Relaxed structures: amorphous SiO2/HfO2 with an oxide layer of 50% Li and 50% Zr

Each slab has the added oxide between SiO2 below and HfO2 above. Learned potentials melted, quenched and relaxed it. DFT then relaxed only its middle, for up to 12 steps.

A slab (Hf24Li4O106Si24Zr4), relaxed in r2SCAN:
162
Lattice="10.5 0 0 0 10.5 0 0 0 28" pbc="T T F"
O 8.038 7.598 5.222
O 9.515 9.741 5.245
O 1.297 8.131 5.308
O 1.614 5.299 5.425
O 1.598 0.231 5.472
O 8.597 4.931 5.608
O 2.584 2.646 5.722
O 6.602 9.758 5.701
Si 0.568 9.525 5.805
Si 8.099 9.102 5.852
Si 1.216 6.733 6.148
O 4.185 0.449 6.183
O 0.085 3.268 6.22
Si 1.607 3.85 6.23
Si 8.619 6.443 6.186
Si 2.69 1.112 6.305
O 10.165 6.702 6.588
Si 9.147 3.828 6.683
O 7.977 2.748 6.849
Si 5.559 10.349 6.841
O 0.426 9.484 7.432
O 2.138 6.81 7.483
O 8.351 9.051 7.464
O 6.371 1.012 7.588
O 7.773 6.522 7.559
O 2.039 4.202 7.748
O 2.243 1.185 7.874
O 9.152 0.88 8.049
Si 7.746 1.691 8.045
O 5.19 9.317 8.073
O 9.245 4.48 8.192
Si 9.56 9.828 8.219
Si 2.451 5.575 8.496
Si 8.066 5.465 8.739
O 4.051 5.562 8.742
O 6.657 4.666 8.819
O 4.85 2.928 9.2
Si 5.142 4.516 9.32
Si 2.093 0.695 9.369
O 2.921 9.775 9.447
Si 4.537 9.601 9.544
O 7.365 2.109 9.551
O 0.517 0.847 9.688
O 9.54 9.438 9.825
O 1.89 5.884 9.976
O 5.255 0.441 10.062
Si 5.826 1.921 10.074
O 8.577 5.829 10.233
O 2.732 1.566 10.585
O 4.827 8.448 10.667
Si 10.104 0.104 10.867
O 5.041 4.878 10.912
Li 4.181 6.586 10.999
O 6.931 7.276 11.383
O 5.906 2.454 11.597
Si 1.662 6.097 11.605
O 9.005 0.926 11.689
Si 7.943 6.066 11.725
O 0.98 10.393 11.85
O 0.912 7.462 11.925
Si 2.206 1.043 12.032
O 0.87 4.751 12.045
Si 5.888 8.361 11.966
Si 5.729 3.977 12.099
O 7.201 4.653 12.212
O 6.481 9.791 12.33
O 3.061 6.18 12.428
Li 8.871 2.554 12.554
O 3.307 0.26 12.844
O 1.583 2.297 12.788
O 9.413 9.254 12.933
O 8.877 6.439 12.964
O 5.199 7.578 13.192
Si 1.042 3.732 13.281
O 4.711 3.91 13.313
Zr 0.746 8.808 13.435
Hf 7.955 10.398 13.475
O 10.074 3.473 13.858
O 8 1.81 14.246
O 2.234 4.288 14.275
Zr 3.811 6.813 14.353
O 2.743 8.394 14.374
Si 3.73 3.641 14.605
Hf 3.25 0.136 14.851
Zr 8.685 6.879 14.908
O 7.631 8.816 14.856
O 1.154 10.263 14.86
O 3.628 2.121 15.045
O 7.355 5.195 14.993
O 10.496 7.917 15.129
Zr 8.599 3.489 15.296
O 5.032 9.951 15.28
O 4.386 4.734 15.602
O 9.826 5.359 15.83
O 5.038 7.152 16.042
Hf 6.2 8.925 16.409
Hf 6.082 5.421 16.711
Hf 0.99 8.996 16.692
O 2.276 7.021 16.756
O 7.504 7.058 16.83
O 2.611 10.349 16.823
O 7.048 3.585 16.922
O 7.132 0.103 17.025
O 9.524 2.774 16.989
O 1.869 3.771 17.064
Hf 0.846 5.522 17.236
Li 6.278 1.817 17.343
Li 0.857 2.003 17.305
O 10.246 10.319 17.512
O 10.384 7.513 17.709
O 4.551 1.924 18.078
O 4.777 8.919 18.117
O 4.601 5.325 18.18
Hf 8.515 0.07 18.39
Hf 3.311 3.554 18.403
Hf 8.45 3.64 18.446
Hf 3.516 7.191 18.355
Hf 3.592 0.175 18.486
Hf 8.696 6.943 18.511
O 9.862 5.146 18.581
O 7.314 5.363 18.849
O 2.233 8.809 18.88
O 7.772 8.776 18.922
O 2.163 1.804 18.952
O 7.645 1.837 18.981
O 2.157 5.484 18.955
O 3.383 0.088 20.566
O 8.634 0.088 20.57
O 3.381 3.588 20.568
O 8.633 3.588 20.572
O 3.384 7.088 20.565
O 8.635 7.087 20.57
O 0.855 0.088 20.759
O 6.106 0.088 20.763
O 0.853 3.589 20.763
O 6.104 3.586 20.762
O 0.855 7.088 20.762
O 6.108 7.087 20.762
Hf 1.969 1.839 21.049
Hf 1.969 5.339 21.049
Hf 1.971 8.838 21.047
Hf 7.221 1.838 21.055
Hf 7.22 5.336 21.053
Hf 7.222 8.837 21.052
Hf 4.634 7.087 22.149
Hf 4.634 0.086 22.152
Hf 9.886 0.086 22.153
Hf 4.633 3.585 22.153
Hf 9.884 3.587 22.156
Hf 9.884 7.088 22.155
O 3.338 1.839 22.524
O 8.59 1.84 22.53
O 3.337 5.342 22.523
O 8.588 5.339 22.528
O 3.339 8.841 22.522
O 8.589 8.84 22.527
O 0.532 1.836 22.576
O 5.78 1.837 22.579
O 0.531 5.338 22.577
O 5.779 5.335 22.575
O 0.532 8.838 22.575
O 5.78 8.836 22.575

A slab (Hf24Li4O106Si24Zr4), relaxed in r2SCAN:
162
Lattice="10.5 0 0 0 10.5 0 0 0 28" pbc="T T F"
O 3.55 8.438 5.026
O 6.117 7.909 5.087
O 0.806 8.001 5.22
O 8.722 7.001 5.258
O 2.307 5.9 5.467
Si 2.321 7.546 5.648
O 5.354 0.035 5.685
O 6.654 5.325 5.728
Si 4.986 8.916 5.712
Si 7.18 6.887 5.818
O 6.625 2.439 6.089
Si 10.06 7.42 6.124
Si 6.469 0.862 6.61
O 7.717 10.283 6.553
O 0.992 3.598 6.661
Si 6.401 3.985 6.67
Si 1.484 5.181 6.715
O 0.138 6.085 6.885
O 4.889 4.062 7.24
O 9.618 8.591 7.176
O 7.299 7.582 7.303
O 2.421 7.739 7.262
O 4.834 8.659 7.318
Si 8.091 9.01 7.541
O 7.447 4.266 7.87
O 2.571 5.163 7.941
Si 1.266 2.675 7.995
O 0.709 1.144 8.108
Si 3.432 8.661 8.113
O 2.777 10.134 8.105
O 6.251 1.048 8.234
O 2.889 2.609 8.187
Si 3.678 4.028 8.307
O 7.886 9.576 9.034
Si 1.61 0.205 9.097
O 0.691 3.432 9.286
Si 8.049 4.144 9.361
Si 6.642 0.038 9.49
O 9.286 5.116 9.623
O 3.377 8.102 9.624
O 8.461 2.626 9.766
O 4.278 4.364 9.764
O 5.534 6.782 9.878
Li 1.508 7.438 9.935
O 5.455 9.515 9.88
O 0.635 9.609 9.911
O 2.339 0.972 10.334
Si 0.239 4.651 10.31
O 6.834 4.527 10.354
O 1.231 5.836 10.429
Si 4.825 8.13 10.408
Si 5.42 5.262 10.455
O 7.038 0.817 10.838
Si 8.3 1.811 11.165
O 9.664 0.884 11.337
Si 10.446 9.962 11.395
O 10.386 3.875 11.725
Si 2.52 0.824 11.941
O 9.492 8.788 11.948
O 5.171 5.389 12.038
O 4.527 8.162 11.966
O 3.957 0.195 12.314
O 7.191 7.215 12.297
O 1.239 10.309 12.379
Li 0.386 2.276 12.478
O 8.059 2.654 12.5
O 9.6 6.227 12.602
O 2.324 2.223 12.699
Si 8.743 7.551 12.756
Si 6.276 6.049 13.035
Si 4.421 9.331 13.101
Li 6.276 3.237 13.157
Zr 9.272 4.4 13.367
O 7.236 4.863 13.579
O 5.827 9.453 13.86
O 3.198 8.971 14.076
O 4.558 3.684 14.242
O 10.428 2.821 14.332
O 5.469 6.6 14.324
O 8.544 7.935 14.345
Hf 2.704 3.11 14.554
O 1.852 4.915 14.837
O 9.449 5.433 15.226
O 2.052 1.193 15.265
Hf 1.859 9.627 15.328
Zr 6.376 8.222 15.373
O 1.073 7.478 15.503
O 10.436 10.168 15.58
Hf 0.027 1.625 15.873
Zr 5.111 4.785 15.886
Si 1.876 6.079 15.946
Hf 9.514 7.219 16.028
O 6.555 3.485 16.437
Li 8.474 4.314 16.448
O 4.948 8.952 16.447
O 3.411 3.356 16.513
O 3.442 6.243 16.456
O 6.476 6.363 16.526
O 8.044 8.65 16.661
O 8.938 2.396 17.043
O 2.464 9.479 17.189
O 1.211 5.797 17.438
O 1.016 2.224 17.577
O 8.792 5.932 17.677
O 5.042 4.85 18.134
Hf 6.602 2.539 18.178
O 10.214 8.103 18.152
O 4.839 1.682 18.252
Hf 2.972 2.479 18.292
Zr 4.62 9.357 18.323
O 6.412 9.879 18.381
Hf 6.733 6.085 18.454
Hf 8.363 9.453 18.472
O 10.147 0.17 18.618
Hf 3.423 6.006 18.553
Hf 1.218 9.432 18.722
Hf 9.798 2.231 18.834
O 4.983 7.385 18.774
Hf 10.3 5.968 18.935
O 7.877 1.15 19.105
O 2.405 0.611 19.218
O 10.327 4.102 19.237
O 2.617 4.236 19.215
O 7.353 4.159 19.174
O 2.25 7.672 19.238
O 7.7 7.703 19.282
O 3.771 2.473 20.831
O 9.02 2.47 20.83
O 3.772 5.961 20.83
O 9.02 5.967 20.829
O 3.774 9.462 20.825
O 9.026 9.464 20.829
O 1.241 2.465 21.02
O 6.491 2.467 21.024
O 1.242 5.964 21.021
O 6.492 5.965 21.026
O 1.246 9.465 21.028
O 6.497 9.463 21.018
Hf 2.358 0.717 21.31
Hf 7.609 0.717 21.306
Hf 2.361 4.216 21.312
Hf 7.61 4.216 21.312
Hf 2.361 7.714 21.308
Hf 7.612 7.714 21.311
Hf 5.023 2.465 22.416
Hf 10.272 2.465 22.414
Hf 5.023 5.963 22.417
Hf 10.274 5.964 22.415
Hf 5.026 9.462 22.41
Hf 10.273 9.464 22.417
O 0.917 0.717 22.839
O 3.726 0.717 22.781
O 6.168 0.712 22.831
O 8.974 0.719 22.782
O 0.921 4.213 22.838
O 3.727 4.222 22.79
O 6.171 4.212 22.841
O 8.978 4.222 22.788
O 0.923 7.712 22.837
O 3.73 7.715 22.78
O 6.173 7.716 22.838
O 8.98 7.717 22.787

A slab (Hf24Li4O106Si24Zr4), relaxed in r2SCAN:
162
Lattice="10.5 0 0 0 10.5 0 0 0 28" pbc="T T F"
O 10.174 3.996 5.129
O 0.719 6.55 5.197
O 10.313 9.225 5.29
O 7.575 3.194 5.431
O 9.475 1.37 5.52
O 2.319 4.42 5.508
O 6.128 1.006 5.607
Si 9.132 2.937 5.838
O 4.923 3.544 5.782
Si 0.816 5 5.761
Si 0.765 8.012 5.901
O 4.152 6.164 6.05
O 2.261 8.677 5.961
Si 6.217 2.586 6.108
Si 10.264 0.127 6.174
O 5.412 8.695 6.184
Si 3.755 4.588 6.28
O 3.888 0.28 6.361
O 1.303 0.606 6.39
Si 5.433 10.312 6.501
Si 2.505 10.096 6.763
Si 4.936 7.294 6.926
O 9.269 3.171 7.442
O 0.504 5.069 7.36
O 6.242 6.45 7.373
O 0.287 7.834 7.445
O 9.679 10.195 7.637
O 6.409 2.52 7.734
O 3.454 4.271 7.844
O 8.171 8.088 7.795
O 6.099 10.469 7.984
Si 9.75 4.507 8.227
O 4.032 7.667 8.231
Si 9.619 8.668 8.195
O 8.523 5.543 8.353
Si 7.463 6.754 8.366
O 2.544 9.824 8.355
Si 6.594 1.3 8.795
O 8.108 0.968 9.251
Si 2.733 4.307 9.315
Si 3.27 8.701 9.259
O 1.987 2.817 9.481
O 10.038 3.843 9.705
O 1.742 5.43 9.749
O 9.735 9.085 9.738
O 7.006 7.046 9.88
Si 9.238 0.146 10.093
O 5.808 1.666 10.149
O 0.01 1.159 10.202
Si 0.579 2.691 10.275
O 2.1 8.13 10.253
O 4.328 9.408 10.282
O 3.979 4.334 10.411
Li 1.006 5.165 11.366
Si 6.996 6.567 11.398
O 8.564 10.286 11.486
Si 5.617 1.848 11.743
Si 4.627 4.715 11.807
O 7.89 5.296 11.843
O 5.439 6.145 11.768
Si 1.883 8.073 11.844
O 0.746 3.023 11.871
Si 4.324 9.837 11.856
O 4.267 0.973 12.069
O 5.612 3.447 12.087
Li 7.733 3.479 12.138
O 2.106 6.552 12.39
O 7.527 7.588 12.538
O 0.447 8.415 12.529
O 2.961 9.146 12.486
O 5.624 9.278 12.594
O 6.843 1.43 12.695
Zr 7.629 9.813 13.088
O 3.762 4.842 13.177
Li 5.333 7.559 13.518
Zr 0.506 1.79 13.553
O 9.198 1.149 13.681
Si 2.87 6.073 13.789
Hf 7.98 5.818 13.887
O 8.12 3.879 13.994
Si 10.293 8.066 14
O 1.681 0.331 14.177
O 9.825 6.485 14.242
O 9.032 8.961 14.26
O 3.603 7.373 14.385
Hf 7.694 2.076 14.747
Li 4.205 1.731 14.845
O 1.844 5.431 14.832
O 6.442 6.653 14.84
O 7.058 0.076 14.961
O 4.368 10.34 14.969
O 0.509 2.923 15.092
Zr 2.667 9.384 15.082
O 0.897 8.092 15.21
O 5.866 2.623 15.306
Zr 0.66 6.123 16.224
Hf 5.776 10.045 16.342
O 3.766 2.013 16.65
O 8.672 2.077 16.563
O 6.838 4.855 16.708
O 9.508 5.022 16.733
Hf 5.786 6.642 16.736
O 4.494 8.344 16.812
O 7.066 8.546 16.834
O 4.329 5.104 16.888
Hf 0.01 3.051 16.991
O 2.304 9.886 17.042
Hf 5.371 3.288 17.107
O 1.427 4.472 17.366
O 6.249 0.959 17.639
O 1.858 6.961 17.672
O 1.008 1.697 17.96
Hf 2.88 1.337 18.221
Hf 8.081 4.962 18.288
Hf 3.114 8.491 18.294
Hf 7.96 1.584 18.423
Hf 2.977 5.152 18.374
O 6.867 6.67 18.494
Hf 8.171 8.308 18.475
O 6.783 3.289 18.62
O 3.869 3.277 18.831
O 9.335 3.26 18.834
O 9.409 6.813 18.782
O 8.874 10.225 18.793
O 4.111 6.777 18.928
O 4.015 10.241 18.919
O 2.837 1.52 20.509
O 8.088 1.522 20.514
O 2.828 5.006 20.512
O 8.078 5.006 20.514
O 2.835 8.509 20.511
O 8.087 8.509 20.512
O 0.111 1.511 20.704
O 5.362 1.515 20.707
O 0.105 5.008 20.709
O 5.354 5.014 20.713
O 0.111 8.506 20.701
O 5.357 8.511 20.708
Hf 4.241 3.262 20.999
Hf 9.488 3.258 21
Hf 4.241 6.761 21
Hf 9.493 6.757 20.997
Hf 4.247 10.264 20.996
Hf 9.498 10.258 20.994
Hf 1.578 1.511 22.092
Hf 6.83 1.514 22.097
Hf 1.573 5.006 22.096
Hf 6.825 5.011 22.1
Hf 1.577 8.507 22.092
Hf 6.827 8.511 22.094
O 0.423 3.258 22.526
O 2.865 3.26 22.47
O 5.674 3.262 22.528
O 8.115 3.262 22.475
O 0.426 6.759 22.524
O 2.865 6.759 22.467
O 5.676 6.766 22.529
O 8.117 6.759 22.465
O 0.43 10.256 22.519
O 2.869 10.263 22.46
O 5.681 10.262 22.522
O 8.121 10.263 22.461

A slab (Hf24Li4O106Si24Zr4), relaxed in r2SCAN:
162
Lattice="10.5 0 0 0 10.5 0 0 0 28" pbc="T T F"
O 3.506 0.895 5.042
O 6.03 0.002 5.169
O 0.724 1.404 5.192
O 8.492 1.073 5.27
O 3.828 8.836 5.481
Si 4.524 10.298 5.705
Si 2.151 1.126 5.925
Si 9.848 1.529 6.049
O 1.508 7.546 6.042
Si 7.138 0.727 6.114
O 7.426 4.479 6.098
O 4.62 3.964 6.154
O 1.972 4.996 6.251
O 9.909 5.659 6.332
O 9.697 3.078 6.456
Si 2.565 8.672 6.525
O 1.912 10.171 6.646
O 6.497 2.115 6.685
Si 0.924 6.165 6.716
O 2.488 2.455 6.82
Si 6.124 3.7 6.757
Si 3.104 3.962 6.821
Si 8.919 4.444 6.804
O 4.598 0.019 7.343
O 7.571 10.186 7.298
O 9.974 0.565 7.362
O 3.237 8.404 7.999
Si 8.942 10.105 8.18
O 6.092 4.233 8.3
O 3.309 4.565 8.286
O 0.801 6.593 8.285
O 8.658 4.427 8.422
O 9.435 8.549 8.415
Si 4.135 9.627 8.628
Si 0.12 7.771 9.174
Si 4.667 4.488 9.282
O 3.165 0.056 9.518
O 8.787 0.299 9.592
O 1.077 8.972 9.623
O 5.362 9.085 9.563
Si 8.556 3.859 9.904
O 7.56 2.582 10.223
O 4.35 3.225 10.345
O 4.881 5.676 10.334
O 10.023 3.345 10.371
O 9.939 6.977 10.404
Si 1.839 10.199 10.376
O 0.959 1.059 10.507
O 7.962 5.184 10.687
O 7.447 7.881 10.743
Si 8.022 1.09 10.756
Si 6.3 9.049 10.894
Si 8.518 6.7 11.086
O 6.857 0.061 11.167
Si 0.046 2.112 11.319
Li 6.259 4.966 11.448
Li 3.744 6.322 11.753
O 2.237 9.582 11.779
O 9.189 1.357 11.865
Si 4.12 3.284 11.956
O 5.514 8.678 12.245
O 2.953 4.431 12.442
O 0.845 2.789 12.518
O 3.624 1.937 12.644
O 5.602 3.641 12.66
O 8.739 6.482 12.652
Si 1.575 3.962 13.335
O 0.439 7.692 13.334
O 0.518 5.163 13.552
O 3.688 7.55 13.584
Zr 2.033 8.855 13.595
Si 9.989 6.45 13.712
Si 4.829 8.73 13.716
O 6.446 1.232 13.823
Si 6.234 2.84 14.044
O 3.903 10.036 14.046
O 1.44 0.467 14.108
Zr 3.219 1.427 14.532
O 7.521 3.607 14.602
O 2.126 3.353 14.744
O 5.885 8.742 14.932
O 8.834 9.222 14.967
O 4.937 2.916 15.071
O 9.133 6.405 15.082
Hf 7.233 10.482 15.214
O 8.871 1.264 15.265
Li 7.48 5.393 15.282
Hf 10.463 10.44 15.41
Li 3.359 5.148 15.529
O 1.464 8.894 15.515
Zr 8.685 2.786 16.639
Hf 8.863 7.741 16.626
O 6.692 1.355 16.673
O 3.361 1.562 16.694
O 6.933 6.733 16.707
O 0.446 1.359 16.753
O 3.558 6.837 16.821
O 10.414 3.951 17.002
O 0.256 6.866 16.972
O 7.038 3.993 17.098
O 3.468 4.13 17.093
O 3.662 9.348 17.139
O 7.165 9.34 17.056
O 10.202 9.394 17.173
Zr 5.225 2.893 17.253
Hf 5.352 8.118 17.265
Hf 1.733 2.912 17.352
Hf 1.882 8.1 17.355
O 8.754 1.567 18.259
Hf 3.502 0.312 18.519
Hf 7.098 5.521 18.518
Hf 10.485 5.522 18.514
O 8.76 6.774 18.464
Hf 7.061 0.259 18.563
Hf 10.444 0.315 18.6
Hf 3.561 5.599 18.559
O 5.187 1.493 18.7
O 5.314 6.752 18.728
O 1.821 1.543 18.822
O 1.867 6.7 18.851
O 1.734 9.493 18.921
O 1.711 4.203 18.957
O 5.265 4.219 18.953
O 8.778 4.333 19.046
O 5.379 9.451 18.962
O 8.739 9.706 19.149
O 0.026 0.168 20.668
O 3.521 0.166 20.672
O 7.025 0.167 20.674
O 0.028 5.416 20.664
O 3.513 5.417 20.665
O 7.017 5.416 20.66
O 0.027 2.89 20.867
O 3.524 2.89 20.865
O 7.029 2.891 20.862
O 0.021 8.142 20.86
O 3.52 8.141 20.866
O 7.022 8.14 20.857
Hf 5.274 4.006 21.146
Hf 8.778 4.005 21.149
Hf 1.775 4.008 21.153
Hf 1.77 9.258 21.153
Hf 5.272 9.258 21.156
Hf 8.773 9.258 21.152
Hf 0.02 6.672 22.25
Hf 3.518 6.668 22.25
Hf 7.019 6.671 22.245
Hf 0.027 1.419 22.256
Hf 3.526 1.421 22.256
Hf 7.027 1.423 22.256
O 1.773 0.127 22.628
O 5.275 0.128 22.629
O 8.78 0.128 22.626
O 1.771 5.378 22.626
O 5.268 5.377 22.615
O 8.771 5.38 22.616
O 1.777 2.57 22.683
O 5.278 2.57 22.676
O 8.776 2.571 22.683
O 1.767 7.821 22.68
O 5.272 7.818 22.678
O 8.768 7.82 22.677

A slab (Hf24Li4O106Si24Zr4), relaxed in r2SCAN:
162
Lattice="10.5 0 0 0 10.5 0 0 0 28" pbc="T T F"
O 4.682 3.587 5.128
O 3.889 1.062 5.212
O 7.399 4.626 5.24
O 5.248 6.187 5.205
O 4.439 8.883 5.302
O 0.279 1.008 5.644
O 2.062 2.992 5.564
Si 5.783 4.693 5.623
O 9.86 3.636 5.816
Si 3.622 2.554 5.851
O 8.658 9.953 5.9
O 9.553 6.292 5.974
Si 5.192 7.603 6
Si 4.602 10.347 6.009
Si 0.587 2.57 6.136
Si 8.778 4.847 6.14
O 6.201 0.14 6.177
O 6.732 8.081 6.277
O 0.325 8.695 6.411
Si 10.162 10.208 6.442
Si 7.301 9.563 6.679
Si 10.303 7.266 7.065
O 5.727 4.439 7.215
O 4.367 7.405 7.37
O 3.867 2.398 7.47
O 4.069 10.345 7.554
O 8.222 4.952 7.687
O 1.017 6.368 7.681
O 0.714 2.523 7.752
O 10.142 0.188 7.996
O 9.318 7.638 8.309
O 7.586 9.566 8.282
Si 6.739 4.906 8.373
Si 4.22 1.172 8.496
Si 10.347 1.604 8.763
Si 4.479 6.776 8.843
O 8.945 2.382 8.971
O 5.943 6.122 9.011
Si 1.779 6.84 9.049
O 5.678 1.246 9.148
O 3.17 5.92 9.138
O 2.016 8.37 9.074
Si 8.479 8.651 9.263
O 6.897 3.868 9.604
O 3.175 0.939 9.726
Li 3.219 9.361 9.77
O 4.713 7.971 10.014
Si 8.072 2.944 10.205
O 7.454 7.832 10.209
O 0.34 1.18 10.272
O 9.203 9.635 10.296
O 1.009 6.341 10.429
Si 6.03 0.976 10.723
Si 6.062 8.286 10.925
O 7.418 1.702 11.015
O 6.026 9.913 11.066
Si 10.169 0.017 11.238
Si 3.272 1.579 11.237
O 2.56 3.021 11.246
O 8.981 3.736 11.251
O 4.857 1.72 11.572
O 0.742 9.415 11.775
Si 1.473 6.074 11.918
O 2.59 0.667 12.324
O 0.636 4.63 12.293
O 2.864 5.316 12.335
O 6.135 7.595 12.373
O 9.453 0.605 12.562
Si 2.168 3.847 12.563
Si 9.458 4.371 12.647
O 8.817 5.809 12.841
O 1.257 7.214 12.991
Si 0.571 8.666 13.193
Hf 7.797 7.409 13.531
O 9.543 8.568 13.69
O 2.107 3.046 13.927
O 9.554 3.377 13.877
O 4.084 9.475 13.98
O 7.212 9.307 14.216
Zr 2.748 0.33 14.261
Zr 8.83 0.166 14.445
O 1.369 9.339 14.413
O 6.786 6.886 15.056
Li 2.294 7.679 15.126
Zr 5.437 8.521 15.057
O 0.507 5.472 15.164
O 7.343 1.193 15.296
Zr 0.487 3.549 15.334
Li 5.654 2.152 15.414
O 10.31 1.217 15.452
O 3.965 1.26 15.516
O 4.101 7.151 15.633
O 5.549 9.593 16.839
O 9.737 4.071 16.874
Li 7.181 6.226 16.882
O 1.811 7.299 16.944
O 8.911 9.833 16.872
O 1.76 2.123 16.99
O 2.048 4.68 17.022
O 5.225 4.85 17.011
O 8.993 6.99 16.989
O 1.956 10.121 17.124
Hf 7.182 0.565 17.211
Hf 0.187 6.041 17.177
Hf 3.582 6.018 17.204
Hf 0.106 0.834 17.474
Hf 3.551 0.952 17.46
O 5.678 1.908 17.513
O 8.616 1.742 17.87
Hf 8.882 8.421 18.444
O 7.008 7.473 18.512
Hf 1.881 8.635 18.539
Hf 1.889 3.468 18.637
Hf 5.336 3.653 18.567
O 3.788 7.537 18.557
Hf 9.081 3.487 18.672
Hf 5.475 8.654 18.71
O 3.599 2.383 18.823
O 0.182 7.506 18.801
O 0.261 2.251 18.974
O 7.23 4.352 18.988
O 0.158 9.979 19.014
O 7.134 10.038 19.039
O 3.766 10.083 19.034
O 0.205 4.858 19.061
O 3.654 4.87 19.096
O 1.939 3.624 20.734
O 5.438 3.624 20.733
O 8.933 3.626 20.736
O 1.949 8.874 20.73
O 5.45 8.873 20.734
O 8.944 8.876 20.73
O 1.941 0.903 20.924
O 5.443 0.902 20.93
O 8.941 0.906 20.927
O 1.943 6.152 20.928
O 5.445 6.153 20.93
O 8.944 6.153 20.929
Hf 0.192 5.04 21.216
Hf 3.692 5.04 21.214
Hf 7.192 5.038 21.218
Hf 0.191 10.291 21.209
Hf 3.692 10.289 21.213
Hf 7.193 10.289 21.217
Hf 1.939 2.375 22.317
Hf 5.439 2.377 22.319
Hf 8.939 2.376 22.32
Hf 1.946 7.627 22.316
Hf 5.447 7.626 22.32
Hf 8.946 7.626 22.317
O 0.191 1.228 22.74
O 3.687 1.231 22.739
O 7.19 1.229 22.744
O 0.184 3.671 22.69
O 3.688 3.674 22.691
O 7.182 3.671 22.694
O 0.196 6.48 22.744
O 3.694 6.483 22.739
O 7.196 6.479 22.745
O 0.195 8.922 22.683
O 3.697 8.925 22.691
O 7.198 8.922 22.693

A slab (Hf24Li4O106Si24Zr4), relaxed in r2SCAN:
162
Lattice="10.5 0 0 0 10.5 0 0 0 28" pbc="T T F"
O 6.951 3.549 5.096
O 6.337 0.711 5.166
O 8.089 6.135 5.422
O 4.456 2.57 5.467
O 9.718 8.455 5.479
Si 6.037 2.273 5.608
O 7.079 8.586 5.648
O 1.895 8.942 5.63
O 0.237 0.528 5.773
Si 8.378 7.651 6.014
O 2.039 2.406 6.103
Si 7.242 4.876 6.069
Si 0.393 9.435 6.072
O 4.548 9.423 6.138
Si 6.135 9.835 6.088
O 3.613 6.975 6.158
O 5.799 5.492 6.462
Si 3.227 8.515 6.485
O 9.952 2.892 6.594
Si 0.662 1.818 6.679
Si 3.451 2.865 6.722
O 3.433 4.455 7.005
Si 4.321 5.8 7.028
O 6.229 2.314 7.205
O 8.01 4.345 7.413
O 8.595 7.397 7.601
O 6.647 10.227 7.585
O 0.296 9.447 7.685
Si 8.977 3.139 7.877
O 3.767 2.085 8.14
O 2.76 8.645 8.059
Si 6.831 1.205 8.206
O 0.946 1.65 8.29
O 8.358 1.677 8.308
O 4.397 6.359 8.525
Si 1.286 8.733 8.747
O 0.512 7.299 8.923
Si 9.331 7.446 9.041
O 9.809 3.401 9.267
O 5.93 1.239 9.538
Si 0.736 2.658 9.535
Si 4.386 1.745 9.598
O 1.71 3.916 9.742
O 8.864 8.826 9.788
O 8.824 6.253 10.019
Si 4.314 6.44 10.133
O 1.361 9.514 10.15
O 3.451 0.573 10.179
O 2.769 6.204 10.527
O 4.379 2.945 10.645
O 4.762 7.873 10.742
O 0.995 1.574 10.768
O 5.25 5.312 10.79
Si 2.038 0.281 10.871
Si 1.776 5.019 10.95
O 0.408 5.674 11.418
Si 8.572 9.005 11.4
Si 5.352 3.889 11.539
Si 9.403 6.225 11.564
O 6.859 3.429 11.68
O 6.952 8.901 11.746
Li 9.978 1.278 11.847
O 8.923 10.42 11.993
O 9.388 7.772 12.095
Si 5.546 8.189 12.141
O 2.304 4.157 12.198
O 2.298 10.454 12.433
Li 7.219 0.383 12.634
O 8.62 5.349 12.619
O 9.947 2.663 12.991
O 5.697 6.878 13.026
O 4.736 9.356 13.025
O 4.688 3.901 13.097
Zr 8.129 3.545 13.3
Si 3.572 10.457 13.454
Si 3.107 4.387 13.57
O 4.167 1.425 13.655
O 7.069 1.853 13.775
O 3.366 5.877 14.018
Hf 0.351 2.512 14.726
O 2.116 3.58 14.653
Hf 5.528 2.354 14.849
O 6.827 4.318 14.772
Zr 5.324 5.966 14.793
O 3.185 9.942 14.95
O 0.734 0.642 15.12
O 6.505 7.773 15.315
Li 10.264 9.517 15.323
O 9.154 3.278 15.439
O 5.902 0.38 15.582
O 4.386 4.05 15.697
Hf 5.014 9.068 15.804
O 4.09 7.183 16.052
Hf 2.177 0.397 16.682
Hf 7.824 4.235 16.729
O 8.992 5.935 16.74
O 8.75 9.288 16.68
O 6.627 2.437 16.785
O 1.136 2.481 16.788
Hf 2.671 3.901 16.84
O 6.364 5.747 16.809
O 1.011 9.074 16.789
O 1.582 5.731 16.953
Zr 7.333 0.337 17.147
O 3.656 1.868 17.111
Hf 7.635 7.525 17.148
Hf 2.53 7.626 17.315
O 3.552 9.498 17.347
O 6.238 9.16 17.43
O 9.179 0.76 18.19
O 9.235 3.893 18.212
Hf 10.44 5.776 18.308
Hf 10.217 9.305 18.347
Zr 5.236 2.488 18.401
O 3.946 4.19 18.374
Hf 10.473 2.338 18.475
Hf 5.201 5.837 18.506
O 9.237 7.576 18.558
O 1.255 0.51 18.667
O 3.822 7.219 18.717
O 6.388 0.808 18.846
O 6.513 4.061 18.834
Li 4.788 8.978 18.786
O 1.216 4.024 18.881
O 6.648 7.221 18.904
O 1.165 7.531 18.869
O 0.071 2.28 20.515
O 5.32 2.28 20.522
O 0.071 5.78 20.516
O 5.321 5.779 20.522
O 0.072 9.279 20.517
O 5.322 9.279 20.521
O 2.599 2.275 20.717
O 7.847 2.275 20.717
O 2.599 5.775 20.715
O 7.847 5.776 20.716
O 2.6 9.275 20.713
O 7.849 9.274 20.717
Hf 1.487 0.525 21
Hf 6.736 0.524 21.006
Hf 1.486 4.025 21
Hf 6.735 4.025 21.005
Hf 1.486 7.525 20.999
Hf 6.735 7.525 21.005
Hf 4.072 2.273 22.106
Hf 9.324 2.274 22.101
Hf 4.071 5.774 22.106
Hf 9.323 5.774 22.102
Hf 4.071 9.273 22.104
Hf 9.324 9.273 22.103
O 0.118 0.528 22.473
O 2.926 0.524 22.528
O 5.367 0.526 22.478
O 8.178 0.524 22.529
O 0.118 4.026 22.472
O 2.926 4.026 22.528
O 5.367 4.026 22.48
O 8.178 4.025 22.528
O 0.119 7.527 22.474
O 2.925 7.524 22.527
O 5.367 7.528 22.479
O 8.178 7.524 22.53
